Relaxed crystal structures

SrCaFe2O5 (P4/mmm), relaxed in r2SCAN:
{"group": "P4/mmm", "cell": {"a": 3.851, "c": 7.38}, "sites": [["Sr", "1a", 0, 0, 0], ["Ca", "1b", 0, 0, 0.5], ["Fe", "2h", 0.5, 0.5, 0.2549], ["O", "1c", 0.5, 0.5, 0], ["O", "4i", 0, 0.5, 0.2953]]}

CaPbFe2O5 (Amm2), relaxed in r2SCAN:
{"group": "Amm2", "cell": {"a": 7.458, "b": 5.451, "c": 5.461}, "sites": [["Pb", "2a", 0, 0, 0.04], ["Ca", "2b", 0.5, 0, 0.0127], ["Fe", "4c", 0.2551, 0, 0.5169], ["O", "2a", 0, 0, 0.5018], ["O", "8f", 0.2991, 0.248, 0.2614]]}

Ca3Fe2O5Cl2 (I4/mmm), relaxed in r2SCAN:
{"group": "I4/mmm", "cell": {"a": 3.845, "c": 23.32}, "sites": [["Ca", "2b", 0, 0, 0.5], ["Ca", "4e", 0, 0, 0.3465], ["Fe", "4e", 0, 0, 0.0803], ["O", "2a", 0, 0, 0], ["O", "8g", 0, 0.5, 0.0918], ["Cl", "4e", 0, 0, 0.2033]]}

Ca3Fe2O5Cl2 (Fmm2), relaxed in r2SCAN:
{"group": "Fmm2", "cell": {"a": 23.266, "b": 5.437, "c": 5.457}, "sites": [["Ca", "4a", 0, 0, 0.54], ["Ca", "8d", 0.3465, 0, 0.0028], ["Fe", "8d", 0.0805, 0, 0.0069], ["O", "4a", 0, 0, 0.9913], ["O", "16e", 0.0919, 0.2521, 0.2516], ["Cl", "8d", 0.2034, 0, 0.0034]]}

Ca3Fe2O5Br2 (Fmm2), relaxed in r2SCAN:
{"group": "Fmm2", "cell": {"a": 25.784, "b": 5.45, "c": 5.473}, "sites": [["Ca", "4a", 0, 0, 0.545], ["Ca", "8d", 0.3625, 0, 0.0047], ["Fe", "8d", 0.0727, 0, 0.0093], ["O", "4a", 0, 0, 0.9931], ["O", "16e", 0.0825, 0.2522, 0.2535], ["Br", "8d", 0.1919, 0, 0.0053]]}
